Relaxed surfaces of TeCu18Au6Tl (Amm2)

Miller indices refer to the conventional cell with roughly a = 3.7 Å, b = 3.7 Å, c = 54.3 Å. A slab's termination, or an adsorbate's site, needn't be the most stable one. Unless it was free, the lattice is the bulk crystal's, which may come from another functional.

A (001) slab (6 Au, 18 Cu, 1 Te and 1 Tl atoms), relaxed in r2SCAN with the first 18 atoms held:
26
Lattice="3.734 0 0 0 3.7507 0 0 0 39.1058" pbc="T T F"
Cu 1.867 0 12.754
Cu 0 1.875 12.752
Au 0 0 14.611
Cu 1.867 1.875 14.608
Cu 1.867 0 16.473
Cu 0 1.875 16.473
Au 0 0 18.334
Cu 1.867 1.875 18.334
Cu 1.867 0 20.198
Cu 0 1.875 20.198
Au 0 0 22.06
Cu 1.867 1.875 22.063
Cu 1.867 0 23.923
Cu 0 1.875 23.92
Au 0 0 25.779
Cu 1.867 1.875 25.805
Cu 0 1.875 27.64
Cu 1.867 0 27.663
Te 0 0 7.24
Cu 1.867 0 9.014
Cu 0 1.875 9.012
Au 0 0 10.888
Cu 1.867 1.875 10.928
Cu 1.867 1.875 29.414
Au 0 0 29.55
Tl 0 1.875 31.843

A (119) slab (30 Au, 90 Cu, 5 Te and 5 Tl atoms), relaxed in r2SCAN with the first 49 atoms held:
130
Lattice="5.2925 0 0 -1.2703 29.5448 0 0 0 26.3908" pbc="T T F"
Cu 1.294 5.841 11.003
Cu 3.94 5.84 11.003
Cu -0.012 15.981 11.131
Au 2.635 15.957 11.121
Cu -0.035 3.6 11.462
Au 2.611 3.603 11.463
Cu 1.306 13.723 11.583
Cu 3.952 13.725 11.584
Cu 1.282 1.368 11.925
Cu 3.928 1.37 11.926
Au -0.023 11.486 12.044
Cu 2.623 11.49 12.045
Tl 3.963 22.097 12.379
Cu 1.329 28.684 12.389
Au 3.975 28.678 12.386
Cu 1.294 9.249 12.504
Cu 3.94 9.25 12.504
Cu -0.012 19.282 12.585
Au 2.635 19.408 12.641
Cu 0 26.426 12.84
Cu 2.646 26.426 12.84
Cu -0.035 7.011 12.964
Au 2.611 7.01 12.964
Cu 1.306 17.126 13.082
Cu 3.952 17.148 13.091
Te 1.317 24.232 13.32
Cu 1.282 4.774 13.424
Cu 3.928 4.774 13.425
Au -0.023 14.89 13.543
Cu 2.623 14.914 13.553
Au -0.047 2.537 13.885
Cu 2.599 2.534 13.884
Cu 1.294 12.659 14.005
Cu 3.94 12.656 14.004
Cu 1.27 0.304 14.347
Cu 3.917 0.302 14.346
Cu -0.035 10.423 14.467
Au 2.611 10.42 14.465
Tl 1.306 21.031 14.801
Au 1.317 27.611 14.808
Cu 3.963 27.617 14.81
Cu 1.282 8.183 14.926
Cu 3.928 8.183 14.926
Cu 2.623 18.216 15.007
Au -0.023 18.342 15.063
Cu -0.012 25.359 15.262
Cu 2.635 25.36 15.262
Au -0.047 5.944 15.386
Cu 2.599 5.944 15.386
Cu 2.638 13.547 7.316
Au -0.008 13.577 7.265
Au -0.035 1.634 7.531
Cu 2.611 1.592 7.634
Cu 1.271 11.352 7.74
Cu 3.994 11.353 7.741
Tl 4.045 24.111 7.669
Cu 0.045 21.364 7.912
Au 2.691 21.452 7.885
Te 1.341 26.895 7.897
Cu -0.028 28.999 7.906
Cu 2.705 29.001 7.905
Au 2.627 9.15 8.084
Cu -0.019 9.207 8.177
Cu 1.365 19.234 8.333
Cu 3.991 19.247 8.367
Cu 1.343 6.941 8.63
Cu 3.898 6.938 8.632
Au 0.015 17.027 8.62
Cu 2.663 17.116 8.736
Au -0.029 4.747 8.932
Cu 2.617 4.792 9.038
Cu 1.33 14.846 9.115
Cu 3.957 14.847 9.117
Cu 1.298 2.589 9.493
Cu 3.926 2.59 9.494
Cu -0.014 12.58 9.661
Au 2.632 12.572 9.67
Au 2.608 0.325 9.999
Cu 5.254 0.343 9.962
Tl 1.328 23.298 9.984
Cu 1.305 10.317 10.092
Cu 3.945 10.316 10.092
Cu 2.683 20.326 10.224
Cu 0.032 27.619 10.209
Cu 2.644 27.62 10.201
Au 0.045 20.512 10.33
Au -0.026 8.08 10.566
Cu 2.62 8.094 10.551
Cu 1.32 18.194 10.67
Cu 3.992 18.171 10.674
Te 3.98 25.486 10.728
Cu 1.295 16.073 15.466
Cu 3.942 16.069 15.466
Cu 1.276 3.744 15.84
Cu 3.917 3.742 15.839
Au 2.613 13.813 15.934
Cu -0.032 13.826 15.951
Cu -0.053 1.529 16.302
Au 2.592 1.536 16.275
Cu 1.26 11.575 16.378
Cu 3.959 11.577 16.379
Te 3.961 23.184 16.422
Cu 0.004 28.898 16.75
Cu 2.633 28.898 16.749
Cu 2.604 9.263 16.931
Au -0.042 9.261 16.972
Cu 1.317 26.714 17.194
Au 3.963 26.718 17.193
Cu 1.327 7.09 17.316
Cu 3.873 7.089 17.317
Cu -0.03 17.041 17.346
Au 2.615 17.156 17.427
Cu -0.05 4.845 17.78
Cu 0.091 24.645 17.847
Cu 2.543 24.646 17.847
Au 2.596 4.89 17.87
Cu 1.25 14.98 17.868
Cu 3.975 14.982 17.867
Cu 1.222 2.701 18.217
Cu 3.965 2.701 18.216
Cu 2.61 12.771 18.322
Au -0.037 12.8 18.421
Cu 1.376 10.639 18.631
Cu 3.837 10.639 18.633
Cu 2.59 0.506 18.693
Au 5.237 0.493 18.789
Cu 0.069 27.882 19.083
Cu 2.568 27.883 19.083
Te 1.319 25.606 19.918
Tl 3.964 23.322 20.026

A (102) slab (18 Au, 54 Cu, 3 Te and 3 Tl atoms), relaxed in r2SCAN with the first 32 atoms held:
78
Lattice="3.734 0 0 1.867 27.2976 0 0 0 26.5093" pbc="T T F"
Cu 1.867 16.071 11.106
Cu 1.867 2.913 11.174
Cu 3.734 4.748 11.429
Au 3.734 17.91 11.361
Cu 1.867 19.776 11.62
Cu 1.867 6.587 11.684
Cu 3.734 8.434 11.94
Au 3.734 21.645 11.879
Cu 1.867 10.278 12.196
Cu 3.734 12.124 12.452
Te 1.867 26.289 12.523
Cu 1.867 13.971 12.708
Cu 1.867 0.789 12.773
Au 3.734 2.649 13.031
Cu 3.734 15.811 12.963
Cu 1.867 17.678 13.222
Cu 1.867 4.493 13.286
Au 3.734 6.332 13.542
Cu 3.734 19.495 13.474
Cu 1.867 21.251 13.718
Cu 1.867 8.177 13.798
Au 3.734 10.02 14.053
Tl 3.734 23.72 14.06
Cu 1.867 11.866 14.309
Cu 3.734 0.531 14.63
Au 3.734 13.71 14.565
Cu 1.867 15.556 14.821
Cu 1.867 2.397 14.889
Cu 3.734 4.233 15.144
Au 3.734 17.394 15.076
Cu 1.867 19.26 15.335
Cu 1.867 6.072 15.399
Cu 3.734 2.033 7.176
Cu 1.867 3.68 7.522
Cu 3.734 5.329 7.759
Cu 1.867 7.123 8.023
Cu 3.734 8.963 8.277
Te 1.867 27.038 8.334
Cu 1.867 10.799 8.542
Cu 3.734 12.64 8.799
Cu 1.867 1.403 8.951
Cu 1.867 14.475 9.058
Cu 3.734 16.322 9.313
Au 3.734 3.239 9.366
Cu 1.867 5.065 9.61
Cu 1.867 18.165 9.572
Au 3.734 6.878 9.825
Cu 3.734 19.957 9.803
Cu 1.867 8.71 10.074
Cu 1.867 21.614 10.067
Tl 3.734 24.225 10.212
Au 3.734 10.545 10.334
Cu 1.867 12.385 10.59
Cu 3.734 0.997 10.793
Au 3.734 14.228 10.848
Au 3.734 21.15 15.585
Cu 3.734 7.921 15.656
Cu 1.867 9.76 15.915
Cu 3.734 11.604 16.165
Cu 1.867 13.445 16.425
Cu 1.867 0.402 16.472
Au 3.734 2.202 16.74
Cu 3.734 15.275 16.674
Te 1.867 26.011 16.707
Cu 1.867 4.011 16.897
Cu 1.867 17.119 16.928
Cu 3.734 18.942 17.151
Au 3.734 5.824 17.253
Cu 1.867 7.675 17.388
Cu 1.867 20.744 17.413
Au 3.734 9.507 17.763
Cu 1.867 11.362 17.897
Tl 3.734 23.167 17.897
Au 3.734 13.187 18.275
Cu 1.867 15.04 18.415
Au 3.734 16.842 18.784
Cu 1.867 18.689 18.902
Au 3.734 20.474 19.217

A (113) slab (24 Au, 72 Cu, 4 Te and 4 Tl atoms), relaxed in r2SCAN with the first 38 atoms held:
104
Lattice="5.2925 0 0 1.3407 27.3285 0 0 0 24.7521" pbc="T T F"
Au 2.611 2.522 10.693
Cu 5.257 2.528 10.694
Cu 1.294 11.921 10.736
Cu 3.94 11.922 10.736
Cu 2.623 21.231 10.765
Au 5.269 21.366 10.785
Au 2.611 6.201 11.233
Cu 5.257 6.199 11.233
Cu 1.294 15.607 11.277
Cu 3.94 15.604 11.276
Cu 1.282 0.472 11.73
Cu 3.928 0.472 11.73
Au 2.611 9.885 11.774
Cu 5.257 9.885 11.774
Cu 1.294 19.307 11.82
Cu 3.94 19.284 11.817
Cu 1.282 4.17 12.272
Cu 3.928 4.172 12.273
Au 2.611 13.571 12.315
Cu 5.257 13.575 12.316
Tl 3.94 23.505 12.436
Cu 1.282 7.851 12.813
Cu 3.928 7.852 12.813
Te 1.294 25.813 12.775
Au 2.611 17.251 12.856
Cu 5.257 17.277 12.859
Cu 2.599 2.144 13.312
Au 5.246 2.138 13.311
Cu 1.282 11.537 13.354
Cu 3.928 11.537 13.354
Cu 5.257 20.846 13.383
Au 2.611 20.982 13.403
Cu 2.599 5.814 13.851
Au 5.246 5.817 13.852
Cu 1.282 15.22 13.895
Cu 3.928 15.223 13.895
Cu 1.27 0.088 14.348
Cu 3.917 0.087 14.348
Te 5.25 1.033 6.549
Tl 3.938 26.409 6.576
Au 2.628 17.978 7.652
Cu 5.273 17.975 7.747
Cu 1.375 8.5 7.807
Cu 3.855 8.5 7.807
Au 5.258 3.321 7.997
Cu 2.612 3.213 8.133
Cu 5.29 21.526 8.215
Au 2.652 21.648 8.204
Cu 1.393 12.284 8.319
Cu 3.844 12.285 8.318
Au 5.261 6.436 8.476
Cu 2.614 6.527 8.615
Cu 1.341 15.988 8.701
Cu 3.905 15.993 8.708
Cu 1.268 1.118 8.854
Cu 3.953 1.118 8.859
Cu 2.617 10.25 9.101
Au 5.262 10.263 9.066
Cu 1.303 19.644 9.184
Cu 3.964 19.654 9.189
Cu 2.62 14.019 9.639
Au 5.266 13.998 9.616
Tl 1.285 23.968 9.563
Cu 1.293 4.6 9.725
Cu 3.932 4.601 9.725
Te 3.95 26.454 9.819
Cu 1.258 8.209 10.227
Cu 3.966 8.208 10.228
Au 5.271 17.639 10.284
Cu 2.623 17.667 10.261
Cu 2.603 9.517 14.379
Au 5.249 9.511 14.371
Cu 1.261 18.868 14.386
Cu 3.944 18.885 14.392
Cu 1.288 3.833 14.849
Cu 3.91 3.834 14.849
Cu 2.603 13.142 14.912
Au 5.249 13.158 14.893
Cu 1.268 7.465 15.444
Cu 3.933 7.466 15.445
Tl 1.325 23.187 15.382
Cu 2.6 16.789 15.542
Au 5.243 16.791 15.575
Au 2.599 1.835 15.933
Cu 2.598 20.436 15.926
Cu 5.245 1.85 15.961
Cu 1.263 11.116 16.03
Cu 3.941 11.113 16.032
Au 5.232 20.574 15.991
Te 3.946 25.406 15.987
Cu 5.246 5.489 16.473
Cu 1.325 14.795 16.462
Cu 3.874 14.791 16.465
Au 2.599 5.546 16.559
Cu 1.352 18.539 16.822
Cu 3.837 18.535 16.831
Cu 2.497 27.245 16.841
Cu 5.385 27.249 16.845
Cu 5.248 9.099 16.921
Au 2.601 9.089 16.978
Cu 1.193 3.517 17.305
Cu 4.005 3.517 17.304
Cu 5.247 12.813 17.433
Au 2.601 12.786 17.513

A (119) slab (30 Au, 90 Cu, 5 Te and 5 Tl atoms), relaxed in r2SCAN with the first 47 atoms held:
130
Lattice="5.2925 0 0 -1.2703 29.5448 0 0 0 26.1744" pbc="T T F"
Cu -0.012 5.734 11.126
Au 2.635 5.736 11.127
Cu 1.329 15.856 11.247
Cu 3.975 15.858 11.248
Cu 1.306 3.501 11.589
Cu 3.952 3.503 11.59
Au 0 13.62 11.708
Cu 2.646 13.623 11.709
Tl 3.987 24.23 12.044
Au -0.023 1.266 12.05
Cu 2.623 1.272 12.053
Cu 1.317 11.382 12.168
Cu 3.963 11.383 12.168
Cu 0.012 21.416 12.25
Au 2.658 21.541 12.305
Cu 0.023 28.559 12.504
Cu 2.67 28.559 12.504
Cu -0.012 9.144 12.628
Au 2.635 9.144 12.628
Cu 1.329 19.259 12.746
Cu 3.975 19.281 12.755
Te 1.341 26.365 12.984
Cu 1.306 6.907 13.089
Cu 3.952 6.907 13.089
Au 0 17.024 13.207
Cu 2.646 17.047 13.217
Au -0.023 4.67 13.549
Cu 2.623 4.667 13.548
Cu 1.317 14.792 13.67
Cu 3.963 14.789 13.669
Cu 1.294 2.437 14.011
Cu 3.94 2.435 14.011
Cu -0.012 12.556 14.131
Au 2.635 12.553 14.129
Au 2.611 0.2 14.472
Cu 5.257 0.206 14.475
Tl 1.329 23.164 14.465
Cu 1.306 10.316 14.59
Cu 3.952 10.316 14.59
Cu 2.646 20.349 14.671
Au 0 20.475 14.727
Cu 0.012 27.492 14.926
Cu 2.658 27.493 14.926
Au -0.023 8.077 15.05
Cu 2.623 8.077 15.05
Cu 1.317 18.214 15.177
Cu 3.963 18.193 15.168
Au -0.012 3.759 7.199
Cu 2.635 3.717 7.302
Tl 4.085 26.212 7.332
Cu 1.237 13.396 7.542
Cu 4.071 13.394 7.543
Au 2.715 23.564 7.536
Cu 1.266 1.579 7.567
Cu 4 1.581 7.568
Cu 0.068 23.475 7.565
Te 1.363 29.021 7.571
Au 2.649 11.232 7.753
Cu 0.004 11.261 7.854
Cu 1.389 21.35 8.001
Cu 4.014 21.362 8.034
Cu 1.364 9.037 8.306
Cu 3.923 9.036 8.306
Au 0.039 19.146 8.323
Cu 2.688 19.229 8.44
Au -0.007 6.847 8.585
Cu 2.64 6.896 8.698
Cu 1.294 16.946 8.87
Cu 4.04 16.946 8.87
Cu 1.323 4.701 9.167
Cu 3.949 4.702 9.168
Cu 0.011 14.77 9.24
Au 2.657 14.771 9.206
Cu -0.015 2.463 9.626
Tl 1.36 25.415 9.648
Au 2.632 2.443 9.665
Cu 1.345 12.455 9.794
Cu 3.949 12.453 9.795
Cu 1.326 0.195 9.88
Cu 3.936 0.195 9.873
Cu 2.705 22.461 9.887
Au 0.067 22.642 9.993
Au -0.003 10.204 10.238
Cu 2.642 10.216 10.217
Cu 1.35 20.332 10.346
Cu 4.011 20.31 10.351
Te 4.004 27.608 10.395
Cu 1.309 7.957 10.66
Cu 3.967 7.959 10.66
Cu 0.019 18.113 10.8
Au 2.662 18.084 10.809
Cu 1.302 5.882 15.512
Cu 3.939 5.881 15.512
Au 2.634 15.944 15.606
Cu -0.01 15.957 15.62
Au 2.616 3.67 15.938
Cu -0.03 3.662 15.966
Cu 1.303 13.718 16.083
Cu 3.961 13.72 16.083
Te 3.984 25.316 16.086
Cu 1.299 1.486 16.414
Cu 3.926 1.486 16.414
Au -0.018 11.466 16.506
Cu 2.628 11.458 16.512
Cu 1.34 28.848 16.858
Au 3.986 28.852 16.856
Cu -0.01 19.155 17.037
Cu 1.289 9.194 17.059
Cu 3.959 9.193 17.059
Au 2.641 19.266 17.125
Cu -0.027 6.967 17.47
Cu 0.115 26.779 17.509
Cu 2.565 26.78 17.51
Au 2.62 7.013 17.558
Cu 1.27 17.076 17.557
Cu 3.999 17.076 17.555
Cu 1.245 4.825 17.884
Cu 3.988 4.825 17.884
Cu 2.633 14.83 17.999
Au -0.014 14.881 18.095
Cu 2.614 2.634 18.358
Cu 1.345 12.684 18.436
Cu 3.913 12.683 18.435
Au -0.033 2.62 18.454
Cu 1.362 0.467 18.749
Cu 3.862 0.468 18.75
Cu -0.02 10.49 18.859
Au 2.628 10.463 18.914
Te 1.342 27.74 19.584
Tl 3.988 25.473 19.696

A (117) slab (30 Au, 90 Cu, 5 Te and 5 Tl atoms), relaxed in r2SCAN with the first 45 atoms held:
130
Lattice="5.2925 0 0 1.3642 28.581 0 0 0 26.8347" pbc="T T F"
Cu 1.27 15.521 11.475
Cu 3.917 15.499 11.467
Cu 1.259 7.602 11.559
Cu 3.905 7.601 11.559
Cu 5.257 28.28 11.65
Cu 2.611 28.282 11.65
Au 2.588 13.31 12.116
Cu 5.234 13.335 12.124
Cu 2.576 5.41 12.207
Au 5.222 5.409 12.207
Cu 1.282 26.098 12.301
Au 3.928 26.092 12.299
Cu 1.259 11.123 12.765
Cu 3.905 11.125 12.766
Tl 3.917 19.535 12.85
Cu 1.247 3.22 12.856
Cu 3.893 3.22 12.855
Cu 2.599 23.887 12.942
Cu 5.246 23.887 12.942
Cu 5.234 16.748 13.293
Au 2.588 16.878 13.338
Cu 2.576 8.937 13.415
Au 5.222 8.934 13.414
Au 2.564 1.03 13.504
Cu 5.21 1.027 13.503
Te 1.27 21.742 13.606
Cu 1.259 14.641 13.971
Cu 3.905 14.663 13.978
Cu 1.247 6.743 14.062
Cu 3.893 6.744 14.063
Cu 2.599 27.423 14.153
Cu 5.246 27.425 14.154
Cu 2.576 12.477 14.628
Au 5.222 12.452 14.619
Au 2.564 4.552 14.71
Cu 5.21 4.552 14.71
Au 1.27 25.235 14.802
Cu 3.917 25.241 14.804
Cu 1.247 10.268 15.27
Cu 3.893 10.265 15.269
Cu 1.235 2.362 15.359
Cu 3.881 2.362 15.359
Tl 1.259 18.677 15.353
Cu 2.588 23.03 15.445
Cu 5.234 23.029 15.445
Cu 2.586 7.072 7.322
Au 5.232 7.111 7.258
Au 3.94 28.175 7.282
Cu 6.586 28.141 7.377
Cu 2.661 26.026 7.806
Cu 5.217 26.024 7.806
Cu 1.216 4.939 7.914
Cu 3.948 4.939 7.914
Tl 3.927 21.227 7.95
Cu 1.375 12.749 7.987
Cu 3.83 12.752 7.991
Te 1.296 23.923 7.98
Au 5.242 10.612 8.338
Au 2.579 2.777 8.364
Cu 2.597 10.653 8.44
Au 2.639 18.567 8.43
Cu 5.224 2.839 8.489
Cu 5.283 18.477 8.465
Cu 1.282 8.491 9.014
Cu 3.896 8.49 9.017
Cu 1.323 16.392 9.052
Cu 3.927 16.408 9.079
Cu 1.236 0.705 9.157
Cu 3.915 0.703 9.157
Au 5.254 14.238 9.532
Cu 2.606 14.268 9.574
Cu 5.228 6.292 9.737
Au 2.582 6.276 9.752
Cu 3.937 27.076 9.785
Au 6.583 27.062 9.822
Cu 2.595 24.841 10.221
Cu 5.279 24.838 10.228
Cu 1.258 4.068 10.34
Cu 3.896 4.068 10.34
Cu 1.241 11.975 10.305
Cu 3.943 11.974 10.309
Tl 1.247 20.55 10.348
Au 2.586 9.779 10.923
Cu 5.233 9.768 10.895
Cu 2.625 17.616 10.856
Au 5.282 17.791 10.942
Te 3.932 22.758 10.922
Cu 2.574 1.906 10.992
Au 5.219 1.908 11.037
Cu 2.572 15.9 15.781
Au 5.203 16.046 15.833
Au 2.566 8.089 15.907
Cu 5.213 8.103 15.936
Cu 2.555 0.202 16
Au 5.203 0.212 15.978
Cu 1.244 13.806 16.428
Cu 3.894 13.798 16.43
Cu 1.213 5.892 16.524
Cu 3.913 5.895 16.523
Cu 2.586 26.66 16.635
Cu 5.249 26.661 16.635
Te 3.911 20.953 16.779
Au 2.567 11.582 17.072
Cu 5.214 11.593 17.087
Cu 2.558 3.635 17.259
Au 5.204 3.629 17.294
Cu 1.268 24.527 17.254
Au 3.915 24.528 17.254
Cu 1.288 1.505 17.832
Cu 3.823 1.504 17.83
Cu 1.258 9.375 17.813
Cu 3.873 9.378 17.813
Cu 2.491 22.522 18.084
Cu 5.337 22.519 18.082
Cu 5.216 14.922 18.216
Au 2.569 15.05 18.279
Cu 2.562 7.219 18.392
Au 5.207 7.26 18.493
Cu 6.564 27.952 18.479
Au 3.917 27.944 18.577
Cu 1.327 5.121 18.845
Cu 3.791 5.121 18.845
Cu 1.211 12.919 18.92
Cu 3.923 12.919 18.919
Cu 2.523 25.828 19.056
Cu 5.309 25.828 19.056
Cu 2.566 10.791 19.503
Au 5.214 10.759 19.56
Te 1.268 23.645 20.072
Tl 3.913 21.394 20.372

A (117) slab (30 Au, 90 Cu, 5 Te and 5 Tl atoms), relaxed in r2SCAN with the first 51 atoms held:
130
Lattice="5.2925 0 0 1.3642 28.581 0 0 0 26.4514" pbc="T T F"
Au 2.635 20.308 10.925
Cu 2.623 12.367 11.003
Au 5.269 12.364 11.002
Au 2.611 4.46 11.091
Cu 5.257 4.457 11.09
Te 1.317 25.172 11.193
Cu 1.294 10.173 11.65
Cu 1.306 18.071 11.558
Cu 3.952 18.093 11.566
Cu 1.282 2.272 11.74
Cu 3.928 2.274 11.741
Cu 3.94 10.174 11.65
Cu 2.623 15.907 12.215
Au 5.269 15.883 12.207
Au 2.611 7.982 12.298
Cu 5.257 7.982 12.298
Cu 2.599 0.09 12.392
Au 5.246 0.084 12.39
Cu 1.282 5.792 12.946
Cu 3.928 5.793 12.946
Cu 1.294 13.698 12.857
Cu 3.94 13.695 12.856
Tl 1.306 22.107 12.941
Cu 2.635 26.46 13.033
Cu 5.281 26.459 13.033
Cu 2.623 19.32 13.384
Au 5.269 19.45 13.429
Au 2.611 11.506 13.505
Cu 5.257 11.51 13.506
Cu 2.599 3.599 13.594
Au 5.246 3.602 13.595
Te 3.952 24.314 13.697
Cu 1.294 17.236 14.069
Cu 3.94 17.214 14.061
Cu 1.27 1.416 14.245
Cu 3.917 1.414 14.244
Cu 1.282 9.317 14.154
Cu 3.928 9.316 14.153
Au 2.611 15.025 14.71
Cu 5.257 15.05 14.719
Cu 2.599 7.125 14.801
Au 5.246 7.124 14.801
Au 3.952 27.807 14.893
Cu 6.598 27.813 14.895
Cu 1.27 4.935 15.45
Cu 3.917 4.935 15.45
Cu 1.282 12.838 15.36
Cu 3.928 12.84 15.361
Tl 3.94 21.25 15.444
Cu 2.623 25.602 15.536
Cu 5.269 25.602 15.536
Au 5.29 17.524 7.242
Cu 2.641 17.507 7.319
Au 5.258 2.006 7.409
Cu 5.268 9.643 7.415
Au 2.621 9.673 7.355
Cu 2.612 1.982 7.498
Cu 1.276 15.374 7.934
Cu 3.996 15.372 7.924
Cu 1.335 7.5 8.016
Cu 3.901 7.499 8.015
Cu 2.608 28.444 7.976
Cu 5.343 28.446 7.976
Tl 1.286 23.85 8.094
Te 3.979 26.339 8.18
Au 2.632 13.216 8.43
Au 5.261 5.329 8.489
Cu 5.278 13.284 8.511
Cu 2.668 21.046 8.451
Au 5.32 21.142 8.462
Cu 2.614 5.398 8.589
Cu 3.957 18.948 8.995
Cu 1.342 18.956 9.004
Cu 1.289 11.084 9.1
Cu 3.959 11.083 9.097
Cu 1.304 3.223 9.228
Cu 3.92 3.225 9.228
Cu 5.281 16.788 9.743
Cu 2.618 8.87 9.832
Au 5.264 8.859 9.842
Au 2.638 16.745 9.753
Au 2.608 0.983 9.943
Cu 5.255 0.992 9.899
Cu 1.285 6.641 10.438
Cu 3.942 6.641 10.438
Cu 1.309 14.541 10.358
Cu 3.946 14.54 10.357
Tl 3.922 23.029 10.421
Cu 2.659 27.3 10.402
Cu 5.284 27.302 10.395
Cu 5.283 20.115 10.87
Cu 5.247 18.493 15.856
Au 2.582 18.647 15.905
Cu 2.602 10.646 16.002
Au 5.248 10.649 15.983
Au 2.591 2.784 16.069
Cu 5.237 2.775 16.091
Cu 1.27 16.366 16.493
Cu 3.936 16.377 16.492
Cu 3.898 8.448 16.61
Cu 1.297 8.45 16.61
Cu 1.274 0.652 16.726
Cu 3.902 0.651 16.726
Te 1.301 23.527 16.881
Cu 2.602 14.098 17.25
Au 5.249 14.092 17.288
Au 1.303 27.1 17.343
Cu 3.95 27.097 17.344
Au 2.593 6.199 17.393
Cu 5.24 6.207 17.355
Cu 1.327 11.972 17.817
Cu 3.873 11.968 17.817
Cu 1.212 4.073 17.923
Cu 3.97 4.076 17.924
Cu 2.724 25.095 18.183
Cu 5.174 25.097 18.183
Cu 2.607 17.603 18.26
Au 5.252 17.704 18.333
Cu 5.243 9.803 18.447
Au 2.596 9.837 18.55
Cu 2.589 1.941 18.569
Au 5.234 1.933 18.668
Cu 1.371 15.573 18.836
Cu 3.838 15.573 18.836
Cu 1.18 7.705 18.939
Cu 4.009 7.705 18.937
Cu 2.698 28.397 19.146
Cu 5.203 28.397 19.147
Te 3.95 26.219 20.172
Tl 1.301 23.958 20.459

A (115) slab (24 Au, 72 Cu, 4 Te and 4 Tl atoms), relaxed in r2SCAN with the first 43 atoms held:
104
Lattice="5.2925 0 0 -1.2938 27.8363 0 0 0 24.5169" pbc="T T F"
Te 3.952 25.342 10.325
Cu 1.282 3.213 10.359
Cu 3.928 3.215 10.36
Cu -0.035 8.95 10.401
Au 2.611 8.95 10.401
Cu 1.294 14.693 10.444
Cu 3.94 14.691 10.443
Cu 2.623 20.34 10.463
Au -0.023 20.474 10.496
Au -0.047 1.092 11.202
Cu 2.599 1.099 11.204
Cu 1.282 6.828 11.243
Cu 3.928 6.828 11.244
Cu -0.035 12.572 11.287
Au 2.611 12.569 11.286
Cu 1.294 18.326 11.332
Cu 3.94 18.303 11.327
Cu -0.023 26.79 12.041
Cu 2.623 26.79 12.041
Au -0.047 4.705 12.086
Cu 2.599 4.702 12.085
Cu 1.282 10.446 12.129
Cu 3.928 10.446 12.129
Cu -0.035 16.207 12.176
Au 2.611 16.182 12.17
Tl 3.94 22.447 12.341
Cu 1.27 2.586 12.93
Cu 3.917 2.584 12.929
Te 1.294 24.713 12.895
Au -0.047 8.321 12.971
Cu 2.599 8.321 12.971
Cu 1.282 14.062 13.013
Cu 3.928 14.064 13.014
Cu -0.035 19.711 13.034
Au 2.611 19.845 13.066
Au 2.588 0.464 13.773
Cu 5.234 0.47 13.774
Cu 1.27 6.199 13.814
Cu 3.917 6.199 13.814
Au -0.047 11.94 13.856
Cu 2.599 11.943 13.857
Cu 1.282 17.674 13.897
Cu 3.928 17.697 13.903
Tl 3.925 25.331 7.093
Te 1.291 27.273 7.133
Au -0.033 9.594 7.876
Cu 2.613 9.574 7.928
Au 2.656 20.948 7.942
Cu 1.183 3.851 7.99
Cu 4.03 3.85 7.989
Cu -0.003 20.828 7.965
Cu 1.39 15.231 8.067
Cu 3.855 15.235 8.07
Au 2.607 1.768 8.572
Au -0.028 13.14 8.638
Cu -0.041 1.79 8.668
Cu 1.244 7.478 8.684
Cu 3.976 7.478 8.684
Cu 2.62 13.184 8.72
Cu 1.341 18.887 8.807
Cu 3.925 18.897 8.824
Au 2.607 5.411 9.444
Tl 1.243 23.182 9.412
Cu -0.007 27.433 9.432
Cu 2.62 27.431 9.425
Cu -0.039 5.443 9.467
Cu 1.302 11.101 9.53
Cu 3.926 11.101 9.532
Au -0.02 16.828 9.525
Cu 2.625 16.853 9.554
Cu -0.055 4.077 14.623
Au 2.592 4.093 14.61
Cu -0.066 26.113 14.643
Cu 2.657 26.106 14.64
Cu 1.297 9.815 14.662
Cu 3.897 9.814 14.659
Au -0.048 15.531 14.698
Cu 2.602 15.538 14.712
Tl 1.305 21.841 15.211
Cu 1.285 1.992 15.493
Cu 3.893 1.991 15.493
Cu -0.052 7.635 15.593
Au 2.593 7.641 15.62
Cu 1.265 13.406 15.618
Cu 3.93 13.399 15.623
Cu 2.604 18.99 15.576
Au -0.048 19.14 15.639
Te 3.936 24.055 16.13
Cu 1.223 5.57 16.343
Cu 3.96 5.571 16.343
Cu 1.292 27.804 16.347
Au 5.232 0.005 16.378
Cu -0.05 11.31 16.408
Cu 1.306 17.034 16.415
Cu 3.891 17.031 16.414
Au 2.595 11.355 16.49
Cu 1.183 9.259 17.045
Cu 4.005 9.261 17.042
Cu 2.59 3.51 17.109
Cu 0.088 25.836 17.102
Cu 2.491 25.836 17.099
Au -0.056 3.476 17.172
Cu -0.05 14.958 17.188
Au 2.597 14.935 17.254
